Relaxed structures from a DFT study of the etch step (*Ge)3GeH + HF(g) → (*Ge)3GeF + H2(g) (HF replacing H) on Ge(111), with one H on each top Ge atom

They can include metastable forms, forms that only their symmetry keeps from distorting, and reference structures, such as a clean host or a free molecule. Many lattices were held, and may come from another functional. Learned potentials proposed many of the starting structures, and made any amorphous part.

A slab (1 F, 54 Ge and 19 H atoms), relaxed in r2SCAN+rVV10 with the first 27 atoms held:
74
Lattice="11.9997 0 0 -5.9999 10.3921 0 0 0 25" pbc="T T F"
H 0 0 6
H 4 0 6
H 8 0 6
H -2 3.464 6
H 2 3.464 6
H 6 3.464 6
H -4 6.928 6
H 0 6.928 6
H 4 6.928 6
Ge 0 0 7.541
Ge 4 0 7.541
Ge 8 0 7.541
Ge -2 3.464 7.541
Ge 2 3.464 7.541
Ge 6 3.464 7.541
Ge -4 6.928 7.541
Ge 0 6.928 7.541
Ge 4 6.928 7.541
Ge 0 2.309 8.358
Ge 4 2.309 8.358
Ge 8 2.309 8.358
Ge -2 5.773 8.358
Ge 2 5.773 8.358
Ge 6 5.773 8.358
Ge -4 9.237 8.358
Ge 0 9.237 8.358
Ge 4 9.237 8.358
Ge -0.004 2.298 10.797
Ge 3.996 2.296 10.796
Ge 7.996 2.304 10.797
Ge -2.007 5.761 10.798
Ge 1.996 5.76 10.798
Ge 5.996 5.762 10.798
Ge -4.003 9.225 10.796
Ge -0.003 9.228 10.79
Ge 3.997 9.23 10.798
Ge 1.997 1.141 11.617
Ge 6 1.143 11.609
Ge 9.996 1.146 11.618
Ge -0.004 4.607 11.616
Ge 3.999 4.603 11.616
Ge 7.995 4.609 11.63
Ge -1.998 8.072 11.609
Ge 1.995 8.073 11.605
Ge 5.997 8.071 11.617
Ge 6.001 1.155 14.049
Ge -1.997 8.079 14.049
Ge 1.983 8.093 14.043
Ge 2.008 1.147 14.062
Ge 10.003 1.155 14.062
Ge 0.002 4.613 14.061
Ge 4.008 4.6 14.064
Ge 8 4.618 14.078
Ge 6.02 8.084 14.064
Ge 0.005 0.001 14.847
Ge 8.002 0.005 14.843
Ge 2.003 3.458 14.844
Ge 0 6.923 14.841
Ge 3.992 6.931 14.781
Ge -1.988 10.385 14.842
Ge -1.995 3.462 14.853
Ge 6.01 3.452 14.865
Ge -3.982 6.927 14.863
H 3.928 6.976 16.345
H 6.004 3.408 16.409
H -1.983 3.457 16.402
H 2.01 3.46 16.395
H 0.012 6.933 16.391
H -3.941 6.96 16.405
H -5.992 10.389 16.397
H -1.981 10.383 16.391
H 2 10.383 16.393
H 5.159 6.294 17.165
F 5.9 5.868 17.545

A slab (1 F, 54 Ge and 19 H atoms), relaxed in r2SCAN+rVV10 with the first 27 atoms held:
74
Lattice="11.9997 0 0 -5.9999 10.3921 0 0 0 25" pbc="T T F"
H 0 0 6
H 4 0 6
H 8 0 6
H -2 3.464 6
H 2 3.464 6
H 6 3.464 6
H -4 6.928 6
H 0 6.928 6
H 4 6.928 6
Ge 0 0 7.541
Ge 4 0 7.541
Ge 8 0 7.541
Ge -2 3.464 7.541
Ge 2 3.464 7.541
Ge 6 3.464 7.541
Ge -4 6.928 7.541
Ge 0 6.928 7.541
Ge 4 6.928 7.541
Ge 0 2.309 8.358
Ge 4 2.309 8.358
Ge 8 2.309 8.358
Ge -2 5.773 8.358
Ge 2 5.773 8.358
Ge 6 5.773 8.358
Ge -4 9.237 8.358
Ge 0 9.237 8.358
Ge 4 9.237 8.358
Ge 0.008 2.302 10.796
Ge 4.007 2.296 10.794
Ge 8.008 2.3 10.795
Ge -1.992 5.764 10.796
Ge 2.007 5.764 10.798
Ge 6.008 5.763 10.798
Ge -3.991 9.23 10.793
Ge 0.005 9.23 10.794
Ge 4.008 9.231 10.798
Ge 2.007 1.145 11.616
Ge 6.01 1.145 11.612
Ge 10.009 1.148 11.616
Ge 0.008 4.61 11.617
Ge 4.008 4.605 11.613
Ge 8.01 4.608 11.616
Ge -1.991 8.072 11.612
Ge 2.008 8.076 11.614
Ge 6.011 8.074 11.613
Ge 2.004 1.158 14.059
Ge 6.004 1.157 14.054
Ge 10.004 1.156 14.059
Ge 0.004 4.622 14.06
Ge 4.005 4.592 14.06
Ge 8.008 4.619 14.058
Ge -1.994 8.086 14.054
Ge 1.983 8.1 14.064
Ge 6.032 8.097 14.059
Ge 0.006 0.009 14.849
Ge 4.006 0.003 14.84
Ge -1.992 3.464 14.848
Ge 6.015 3.462 14.848
Ge -3.983 6.926 14.849
Ge -0.002 6.928 14.849
Ge 4.011 6.929 14.755
Ge 8.003 0.013 14.851
Ge 1.998 3.463 14.852
H 0.011 0.005 16.397
H 4.01 0 16.39
H 8.001 0.02 16.398
H -1.99 3.463 16.397
H 2.005 3.459 16.4
H 6.014 3.455 16.396
H -3.979 6.93 16.397
H -0.009 6.928 16.396
F 4.024 6.92 16.53
H 2.365 7.866 18.136
H 1.823 8.164 18.552

A slab (1 F, 54 Ge and 19 H atoms), relaxed in r2SCAN+rVV10 with the first 27 atoms held:
74
Lattice="11.9997 0 0 -5.9999 10.3921 0 0 0 25" pbc="T T F"
H 0 0 6
H 4 0 6
H 8 0 6
H -2 3.464 6
H 2 3.464 6
H 6 3.464 6
H -4 6.928 6
H 0 6.928 6
H 4 6.928 6
Ge 0 0 7.541
Ge 4 0 7.541
Ge 8 0 7.541
Ge -2 3.464 7.541
Ge 2 3.464 7.541
Ge 6 3.464 7.541
Ge -4 6.928 7.541
Ge 0 6.928 7.541
Ge 4 6.928 7.541
Ge 0 2.309 8.358
Ge 4 2.309 8.358
Ge 8 2.309 8.358
Ge -2 5.773 8.358
Ge 2 5.773 8.358
Ge 6 5.773 8.358
Ge -4 9.237 8.358
Ge 0 9.237 8.358
Ge 4 9.237 8.358
Ge 0.007 2.318 10.797
Ge 4.009 2.313 10.791
Ge 8.013 2.314 10.797
Ge -1.988 5.782 10.796
Ge 2.011 5.783 10.797
Ge 6.014 5.782 10.797
Ge -3.988 9.249 10.796
Ge 0.011 9.246 10.796
Ge 4.013 9.247 10.798
Ge 2.011 1.166 11.614
Ge 6.011 1.163 11.612
Ge 10.012 1.16 11.628
Ge 0.014 4.627 11.616
Ge 4.013 4.622 11.603
Ge 8.015 4.624 11.612
Ge -1.987 8.09 11.614
Ge 2.014 8.093 11.618
Ge 6.015 8.092 11.617
Ge 4.012 4.601 14.043
Ge 2.008 1.16 14.056
Ge 6.011 1.16 14.053
Ge 10.012 1.159 14.075
Ge 0.013 4.629 14.06
Ge 8.016 4.625 14.055
Ge -1.989 8.093 14.058
Ge 2 8.102 14.065
Ge 6.019 8.1 14.064
Ge 4.01 0.01 14.842
Ge -1.985 3.472 14.846
Ge 2.009 3.468 14.845
Ge 6.019 3.468 14.84
Ge -3.985 6.932 14.843
Ge 0.009 6.935 14.85
Ge 4.01 6.918 14.786
Ge 0.016 0.013 14.863
Ge 8.007 0.016 14.861
H 4.009 6.835 16.348
H 0.052 0.019 16.407
H 4.012 0.007 16.392
H 7.971 0.021 16.405
H -1.985 3.48 16.396
H 2.022 3.47 16.395
H 6.009 3.471 16.389
H -3.985 6.928 16.394
H 0.011 6.932 16.4
H 4.005 8.224 17.196
F 4.006 9.067 17.598

A slab (1 F, 54 Ge and 19 H atoms), relaxed in r2SCAN+rVV10 with the first 27 atoms held:
74
Lattice="11.9997 0 0 -5.9999 10.3921 0 0 0 25" pbc="T T F"
H 0 0 6
H 4 0 6
H 8 0 6
H -2 3.464 6
H 2 3.464 6
H 6 3.464 6
H -4 6.928 6
H 0 6.928 6
H 4 6.928 6
Ge 0 0 7.541
Ge 4 0 7.541
Ge 8 0 7.541
Ge -2 3.464 7.541
Ge 2 3.464 7.541
Ge 6 3.464 7.541
Ge -4 6.928 7.541
Ge 0 6.928 7.541
Ge 4 6.928 7.541
Ge 0 2.309 8.358
Ge 4 2.309 8.358
Ge 8 2.309 8.358
Ge -2 5.773 8.358
Ge 2 5.773 8.358
Ge 6 5.773 8.358
Ge -4 9.237 8.358
Ge 0 9.237 8.358
Ge 4 9.237 8.358
Ge 0.006 2.315 10.796
Ge 4.007 2.314 10.795
Ge 8.006 2.313 10.796
Ge -1.993 5.779 10.795
Ge 2.007 5.781 10.798
Ge 6.007 5.782 10.795
Ge -3.989 9.247 10.796
Ge 0.009 9.242 10.798
Ge 4.002 9.245 10.797
Ge 2.008 1.162 11.618
Ge 6.007 1.159 11.614
Ge 10.008 1.162 11.618
Ge 0.009 4.623 11.613
Ge 4.009 4.623 11.614
Ge 8.008 4.624 11.611
Ge -1.991 8.087 11.615
Ge 2.009 8.088 11.632
Ge 6.008 8.093 11.606
Ge 6.017 8.095 14.048
Ge 2.006 1.155 14.062
Ge 6.004 1.157 14.057
Ge 10 1.16 14.06
Ge 0.008 4.623 14.055
Ge 4.009 4.608 14.057
Ge 8.008 4.622 14.055
Ge -1.992 8.086 14.058
Ge 1.993 8.092 14.084
Ge 0.001 0.006 14.846
Ge 4.007 0.001 14.847
Ge -1.99 3.468 14.843
Ge 2.004 3.465 14.845
Ge 6.014 3.463 14.845
Ge -3.993 6.93 14.838
Ge 4.018 6.926 14.803
Ge 8.003 0.013 14.86
Ge -0.002 6.924 14.858
H 4.012 -0.001 16.397
H 8.003 0.037 16.405
H -1.99 3.467 16.393
H 2.009 3.466 16.395
H 6.01 3.465 16.395
H -0.02 6.907 16.404
H 4.084 6.892 16.365
H 7.996 6.931 16.388
H 6.001 10.382 16.396
H 2.891 7.609 17.272
F 2.209 8.027 17.752
